Relaxed structures: Fm-3m CrN(100) on I-42d CuInTe2(103)

4 cells of CrN(100) on 1 of CuInTe2(103), with [011] along [010]; the film is strained by +4.0% and −3.0% in the plane and −0.6% along its normal. The learned potential PET-MAD placed the film on the substrate, for up to three pairs of terminations. DFT then relaxed up to 6 Å on each side of the interface, with the rest of the substrate held and the rest of the film rigid, and the same atoms of each slab alone.

The slab of I-42d CuInTe2(103) alone (14 Cu, 14 In and 28 Te atoms), relaxed in r2SCAN+rVV10:
56
Lattice="6.2088 0 0 -3.1044 11.19 0 0 0 38.4" pbc="T T F"
Te -1.681 6.761 7.297
Te 4.436 2.164 8.098
In -0.53 4.656 8.398
Te 1.497 8.886 8.952
In 5.788 0.133 9.394
Cu 3.192 6.914 9.463
Te 1.759 4.775 10.012
Cu 3.209 2.626 10.334
Te 1.695 0.633 11.081
In 0.014 9.356 11.287
Te -1.794 7.272 11.74
In 0.021 5.164 12.191
Te 4.661 2.844 12.475
Cu 0 0.846 13.033
Te 1.765 9.884 13.463
Cu 3.104 7.733 13.893
Te 1.552 5.758 14.441
In 3.104 3.43 14.754
Te 1.34 1.278 15.184
In 0 10.316 15.614
Te -1.552 7.988 15.927
Cu 0 6.013 16.475
Te 4.869 3.862 16.905
Cu 0 1.71 17.335
Te 1.552 10.925 17.883
In 3.104 8.597 18.196
Te 1.34 6.445 18.626
In 3.104 4.294 19.056
Te 1.552 1.965 19.369
Cu 0 11.181 19.917
Te -1.34 9.029 20.347
Cu 0 6.878 20.777
Te 4.657 4.903 21.325
In 0 2.575 21.638
Te 4.444 0.423 22.068
In 3.104 9.461 22.498
Te 1.552 7.133 22.811
Cu 3.104 5.158 23.359
Te 1.765 3.007 23.789
Cu 3.104 0.855 24.219
Te -1.552 10.07 24.767
In 0 7.742 25.079
Te 4.444 5.59 25.51
In 0.022 3.448 25.939
Te 4.673 1.129 26.23
Cu 3.071 10.319 26.773
Te 1.763 8.147 27.276
Cu 3.244 6.025 27.795
Te 1.569 4.017 28.197
In 3.276 1.774 28.589
Te -1.658 10.797 28.827
In -0.481 8.207 28.969
Cu -0.42 3.849 29.74
Te 4.506 6.075 30.037
Cu -0.067 1.079 30.072
Te 4.335 2.284 31.101

The strained slab of Fm-3m CrN(100) alone (88 Cr and 88 N atoms), relaxed in r2SCAN+rVV10:
176
Lattice="6.2088 0 0 -3.1044 11.19 0 0 0 34.56" pbc="T T F"
N -0.107 2.596 7.003
N 2.998 2.596 7.003
N -0.107 5.394 7.003
N 2.998 5.394 7.003
N -0.107 8.191 7.003
N 2.998 8.191 7.003
N -0.107 10.989 7.003
N 2.998 10.989 7.003
Cr 1.445 1.178 7.052
Cr 4.549 1.178 7.052
Cr 1.445 3.975 7.052
Cr 4.549 3.975 7.052
Cr -1.659 6.773 7.052
Cr 1.445 6.773 7.052
Cr -1.659 9.57 7.052
Cr 1.445 9.57 7.052
N 1.446 1.318 9.019
N 4.55 1.318 9.019
Cr -0.107 2.694 9.039
Cr 2.997 2.694 9.039
N 1.445 4.115 9.019
N 4.55 4.115 9.019
Cr -0.107 5.491 9.039
Cr 2.997 5.491 9.039
N -1.659 6.913 9.019
N 1.446 6.913 9.019
Cr -0.107 8.289 9.039
Cr 2.997 8.289 9.039
N -1.659 9.71 9.019
N 1.446 9.71 9.019
Cr -0.107 11.086 9.039
Cr 2.997 11.086 9.039
N 2.998 0.011 11.113
N 6.102 0.011 11.113
Cr 1.445 1.41 11.109
Cr 4.55 1.41 11.109
N -0.107 2.809 11.113
N 2.997 2.809 11.113
Cr 1.445 4.207 11.109
Cr 4.55 4.207 11.109
N -0.107 5.606 11.113
N 2.997 5.606 11.113
Cr -1.659 7.005 11.109
Cr 1.445 7.005 11.109
N -0.107 8.404 11.113
N 2.998 8.404 11.113
Cr -1.659 9.802 11.109
Cr 1.445 9.802 11.109
Cr 2.998 0.117 13.159
Cr 6.102 0.117 13.159
N 1.445 1.516 13.159
N 4.55 1.516 13.159
Cr -0.107 2.914 13.159
Cr 2.998 2.914 13.159
N 1.446 4.313 13.159
N 4.55 4.313 13.159
Cr -0.107 5.712 13.159
Cr 2.998 5.712 13.159
N -1.659 7.111 13.159
N 1.445 7.111 13.159
Cr -0.107 8.509 13.159
Cr 2.998 8.509 13.159
N -1.659 9.908 13.159
N 1.446 9.908 13.159
N 2.998 0.218 15.219
N 6.102 0.218 15.219
Cr 1.446 1.617 15.219
Cr 4.55 1.617 15.219
N -0.107 3.016 15.219
N 2.998 3.016 15.219
Cr 1.445 4.414 15.219
Cr 4.55 4.414 15.219
N -0.107 5.813 15.219
N 2.998 5.813 15.219
Cr -1.659 7.212 15.219
Cr 1.446 7.212 15.219
N -0.107 8.611 15.219
N 2.998 8.611 15.219
Cr -1.659 10.009 15.219
Cr 1.445 10.009 15.219
Cr 2.998 0.319 17.28
Cr 6.102 0.319 17.28
N 1.446 1.718 17.28
N 4.55 1.718 17.28
Cr -0.107 3.117 17.28
Cr 2.998 3.117 17.28
N 1.446 4.516 17.28
N 4.55 4.516 17.28
Cr -0.107 5.914 17.28
Cr 2.998 5.914 17.28
N -1.659 7.313 17.28
N 1.446 7.313 17.28
Cr -0.107 8.712 17.28
Cr 2.998 8.712 17.28
N -1.659 10.111 17.28
N 1.446 10.111 17.28
N -0.107 0.421 19.341
N 2.998 0.421 19.341
Cr 1.445 1.82 19.341
Cr 4.55 1.82 19.341
N -0.107 3.218 19.341
N 2.998 3.218 19.341
Cr 1.446 4.617 19.341
Cr 4.55 4.617 19.341
N -0.107 6.016 19.341
N 2.998 6.016 19.341
Cr -1.659 7.415 19.341
Cr 1.446 7.415 19.341
N -0.107 8.813 19.341
N 2.998 8.813 19.341
Cr -1.659 10.212 19.341
Cr 1.445 10.212 19.341
Cr -0.107 0.522 21.401
Cr 2.998 0.522 21.401
N 1.445 1.921 21.401
N 4.55 1.921 21.401
Cr -0.107 3.32 21.401
Cr 2.998 3.32 21.401
N 1.446 4.718 21.401
N 4.55 4.718 21.401
Cr -0.107 6.117 21.401
Cr 2.998 6.117 21.401
N -1.659 7.516 21.401
N 1.446 7.516 21.401
Cr -0.107 8.915 21.401
Cr 2.998 8.915 21.401
N -1.659 10.313 21.401
N 1.445 10.313 21.401
N -0.107 0.623 23.462
N 2.998 0.623 23.462
Cr 1.445 2.022 23.462
Cr 4.55 2.022 23.462
N -0.107 3.421 23.462
N 2.998 3.421 23.462
Cr 1.446 4.82 23.462
Cr 4.55 4.82 23.462
N -0.107 6.218 23.462
N 2.998 6.218 23.462
Cr -1.659 7.617 23.462
Cr 1.446 7.617 23.462
N -0.107 9.016 23.462
N 2.998 9.016 23.462
Cr -1.659 10.415 23.462
Cr 1.446 10.415 23.462
Cr -0.107 0.725 25.522
Cr 2.998 0.725 25.522
N 1.446 2.123 25.522
N 4.55 2.123 25.522
Cr -0.107 3.522 25.522
Cr 2.998 3.522 25.522
N 1.446 4.921 25.522
N 4.55 4.921 25.522
Cr -0.107 6.32 25.522
Cr 2.998 6.32 25.522
N -1.659 7.718 25.522
N 1.446 7.718 25.522
Cr -0.107 9.117 25.522
Cr 2.998 9.117 25.522
N -1.659 10.516 25.522
N 1.445 10.516 25.522
N -0.107 0.826 27.583
N 2.998 0.826 27.583
Cr 1.446 2.225 27.583
Cr 4.55 2.225 27.583
N -0.107 3.623 27.583
N 2.998 3.623 27.583
Cr 1.445 5.022 27.583
Cr 4.55 5.022 27.583
N -0.107 6.421 27.583
N 2.998 6.421 27.583
Cr -1.659 7.82 27.583
Cr 1.446 7.82 27.583
N -0.107 9.219 27.583
N 2.998 9.219 27.583
Cr -1.659 10.617 27.583
Cr 1.446 10.617 27.583

The interface (88 Cr, 14 Cu, 14 In, 88 N and 28 Te atoms), relaxed in r2SCAN+rVV10:
232
Lattice="6.2088 0 0 -3.1044 11.19 0 0 0 60.48" pbc="T T F"
Te 1.324 4.618 7.108
Cu 2.953 6.138 8.018
Te 1.328 0.71 8.05
Cu 2.627 2.869 8.421
In -0.468 9.895 9.257
Te -1.613 7.319 9.376
In 0.134 5.072 9.564
Te 4.653 2.821 9.955
Cu 0.189 0.845 10.355
Te 1.783 9.941 10.91
Cu 3.039 7.736 11.397
Te 1.545 5.717 11.917
In 3.128 3.417 12.224
Te 1.34 1.278 12.655
In 0 10.316 13.085
Te -1.552 7.988 13.398
Cu 0 6.013 13.946
Te 4.869 3.862 14.376
Cu 0 1.71 14.806
Te 1.552 10.925 15.354
In 3.104 8.597 15.666
Te 1.34 6.445 16.097
In 3.104 4.294 16.527
Te 1.552 1.965 16.839
Cu 0 11.181 17.387
Te -1.34 9.029 17.818
Cu 0 6.878 18.248
Te 4.657 4.903 18.796
In 0 2.575 19.108
Te 4.444 0.423 19.539
In 3.104 9.461 19.969
Te 1.552 7.133 20.281
Cu 3.104 5.158 20.829
Te 1.765 3.007 21.26
Cu 3.104 0.855 21.69
Te -1.552 10.07 22.238
In 0 7.742 22.55
Te 4.444 5.59 22.98
In 0 3.439 23.411
Te 4.657 1.11 23.723
Cu 3.104 10.326 24.271
Te 1.765 8.174 24.702
Cu 3.104 6.023 25.132
Te 1.56 4.036 25.669
In 3.089 1.691 26.011
Te -1.726 10.661 26.351
In 0.088 8.529 26.99
Te -1.576 6.273 27.168
Cu -0.055 4.287 27.652
Te 4.899 2.115 28.146
Cu 2.843 11.004 28.326
Te 1.604 9.018 29.33
Te 1.423 4.766 29.702
In 3.608 6.877 29.811
Te -1.503 11.134 30.02
In 2.857 2.434 30.112
N 2.921 2.687 32.372
Cr 1.293 4.149 32.446
Cr 1.286 1.211 32.499
N -0.232 2.678 32.521
Cr -1.795 6.917 32.473
N -0.226 8.282 32.55
N 2.873 8.282 32.55
Cr 1.332 9.648 32.523
Cr -1.75 9.726 32.504
Cr 4.477 1.258 32.614
Cr 4.466 4.115 32.576
N -0.235 5.49 32.583
N 2.881 5.477 32.592
Cr 1.304 6.89 32.566
N -0.178 11.079 32.622
N 2.858 11.07 32.614
Cr 2.874 2.78 34.549
N 1.331 4.178 34.547
N 4.429 4.19 34.538
N 1.325 6.987 34.544
N 1.33 9.775 34.55
N 1.336 1.396 34.563
N 4.427 1.402 34.555
Cr -0.204 2.789 34.552
Cr -0.233 5.589 34.564
Cr 2.883 5.589 34.555
N -1.777 6.975 34.575
Cr -0.235 8.373 34.557
Cr 2.889 8.378 34.556
N -1.778 9.771 34.566
Cr -0.227 11.165 34.585
Cr 2.883 11.162 34.582
Cr 1.323 1.499 36.624
Cr 4.435 1.492 36.645
N -0.229 2.895 36.642
N 2.88 2.897 36.604
Cr 1.326 4.305 36.614
Cr 4.43 4.295 36.635
Cr -1.782 7.096 36.623
Cr 1.326 7.094 36.636
Cr -1.776 9.893 36.628
Cr 1.325 9.887 36.631
N 2.879 0.096 36.665
N 5.982 0.097 36.664
N -0.226 5.691 36.656
N 2.875 5.69 36.657
N -0.224 8.489 36.653
N 2.875 8.489 36.652
Cr 2.877 0.198 38.691
Cr 5.981 0.198 38.691
N 1.324 1.597 38.691
N 4.429 1.597 38.691
Cr -0.228 2.996 38.691
Cr 2.877 2.996 38.691
N 1.324 4.394 38.691
N 4.429 4.394 38.691
Cr -0.228 5.793 38.691
Cr 2.877 5.793 38.691
N -1.78 7.192 38.691
N 1.324 7.192 38.691
Cr -0.228 8.591 38.691
Cr 2.876 8.591 38.691
N -1.78 9.989 38.691
N 1.324 9.989 38.691
N 2.877 0.3 40.752
N 5.981 0.3 40.752
Cr 1.324 1.698 40.752
Cr 4.429 1.698 40.752
N -0.228 3.097 40.752
N 2.876 3.097 40.752
Cr 1.324 4.496 40.752
Cr 4.429 4.496 40.752
N -0.228 5.895 40.752
N 2.877 5.895 40.752
Cr -1.78 7.293 40.752
Cr 1.324 7.293 40.752
N -0.228 8.692 40.752
N 2.877 8.692 40.752
Cr -1.78 10.091 40.752
Cr 1.324 10.091 40.752
Cr 2.877 0.401 42.812
Cr 5.981 0.401 42.812
N 1.324 1.8 42.812
N 4.429 1.8 42.812
Cr -0.228 3.198 42.812
Cr 2.877 3.198 42.812
N 1.324 4.597 42.812
N 4.429 4.597 42.812
Cr -0.228 5.996 42.812
Cr 2.876 5.996 42.812
N -1.78 7.395 42.812
N 1.324 7.395 42.812
Cr -0.228 8.793 42.812
Cr 2.877 8.793 42.812
N -1.78 10.192 42.812
N 1.324 10.192 42.812
N 2.877 0.502 44.873
N 5.981 0.502 44.873
Cr 1.324 1.901 44.873
Cr 4.429 1.901 44.873
N -0.228 3.3 44.873
N 2.876 3.3 44.873
Cr 1.324 4.698 44.873
Cr 4.429 4.698 44.873
N -0.228 6.097 44.873
N 2.877 6.097 44.873
Cr -1.78 7.496 44.873
Cr 1.324 7.496 44.873
N -0.228 8.895 44.873
N 2.876 8.895 44.873
Cr -1.78 10.293 44.873
Cr 1.324 10.293 44.873
Cr 2.877 0.604 46.934
Cr 5.981 0.604 46.934
N 1.324 2.002 46.934
N 4.429 2.002 46.934
Cr -0.228 3.401 46.934
Cr 2.877 3.401 46.934
N 1.324 4.8 46.934
N 4.429 4.8 46.934
Cr -0.228 6.199 46.934
Cr 2.877 6.199 46.934
N -1.78 7.597 46.934
N 1.324 7.597 46.934
Cr -0.228 8.996 46.934
Cr 2.877 8.996 46.934
N -1.78 10.395 46.934
N 1.324 10.395 46.934
N 2.877 0.705 48.994
N 5.981 0.705 48.994
Cr 1.324 2.104 48.994
Cr 4.429 2.104 48.994
N -0.228 3.502 48.994
N 2.877 3.502 48.994
Cr 1.324 4.901 48.994
Cr 4.429 4.901 48.994
N -0.228 6.3 48.994
N 2.877 6.3 48.994
Cr -1.78 7.699 48.994
Cr 1.324 7.699 48.994
N -0.228 9.097 48.994
N 2.877 9.097 48.994
Cr -1.78 10.496 48.994
Cr 1.324 10.496 48.994
Cr 2.877 0.806 51.055
Cr 5.981 0.806 51.055
N 1.324 2.205 51.055
N 4.429 2.205 51.055
Cr -0.228 3.604 51.055
Cr 2.877 3.604 51.055
N 1.324 5.002 51.055
N 4.429 5.002 51.055
Cr -0.228 6.401 51.055
Cr 2.876 6.401 51.055
N -1.78 7.8 51.055
N 1.324 7.8 51.055
Cr -0.228 9.199 51.055
Cr 2.877 9.199 51.055
N -1.78 10.597 51.055
N 1.324 10.597 51.055
N -0.228 0.907 53.115
N 2.877 0.907 53.115
Cr 1.324 2.306 53.115
Cr 4.429 2.306 53.115
N -0.228 3.705 53.115
N 2.877 3.705 53.115
Cr 1.324 5.104 53.115
Cr 4.429 5.104 53.115
N -0.228 6.502 53.115
N 2.876 6.502 53.115
Cr -1.78 7.901 53.115
Cr 1.324 7.901 53.115
N -0.228 9.3 53.115
N 2.877 9.3 53.115
Cr -1.78 10.699 53.115
Cr 1.324 10.699 53.115

The slab of I-42d CuInTe2(103) alone (14 Cu, 14 In and 28 Te atoms), relaxed in r2SCAN+rVV10:
56
Lattice="6.2088 0 0 -3.1044 11.19 0 0 0 38.4" pbc="T T F"
Te 1.324 4.618 7.311
Cu 2.953 6.138 8.221
Te 1.328 0.71 8.254
Cu 2.627 2.869 8.624
In -0.468 9.895 9.461
Te -1.613 7.319 9.579
In 0.134 5.072 9.768
Te 4.653 2.821 10.158
Cu 0.189 0.845 10.558
Te 1.783 9.941 11.113
Cu 3.039 7.736 11.601
Te 1.545 5.717 12.121
In 3.128 3.417 12.428
Te 1.34 1.278 12.858
In 0 10.316 13.289
Te -1.552 7.988 13.601
Cu 0 6.013 14.149
Te 4.869 3.862 14.579
Cu 0 1.71 15.01
Te 1.552 10.925 15.558
In 3.104 8.597 15.87
Te 1.34 6.445 16.3
In 3.104 4.294 16.731
Te 1.552 1.965 17.043
Cu 0 11.181 17.591
Te -1.34 9.029 18.021
Cu 0 6.878 18.451
Te 4.657 4.903 19
In 0 2.575 19.312
Te 4.444 0.423 19.742
In 3.104 9.461 20.173
Te 1.552 7.133 20.485
Cu 3.104 5.158 21.033
Te 1.765 3.007 21.463
Cu 3.104 0.855 21.893
Te -1.552 10.07 22.442
In 0 7.742 22.754
Te 4.444 5.59 23.184
In 0 3.439 23.614
Te 4.657 1.11 23.927
Cu 3.104 10.326 24.475
Te 1.765 8.174 24.905
Cu 3.104 6.023 25.335
Te 1.555 4.032 25.897
In 3.129 1.707 26.19
Te -1.808 10.793 26.634
In 0.01 8.713 27.075
Te -1.414 6.239 27.289
Cu 0.083 4.241 28.03
Te 4.873 2.095 28.371
Cu -3.043 11.108 28.904
In 2.703 6.76 28.995
Te 1.476 9.191 29.419
In 2.583 2.239 29.98
Te 1.326 4.726 30.246
Te 1.426 0.125 31.045
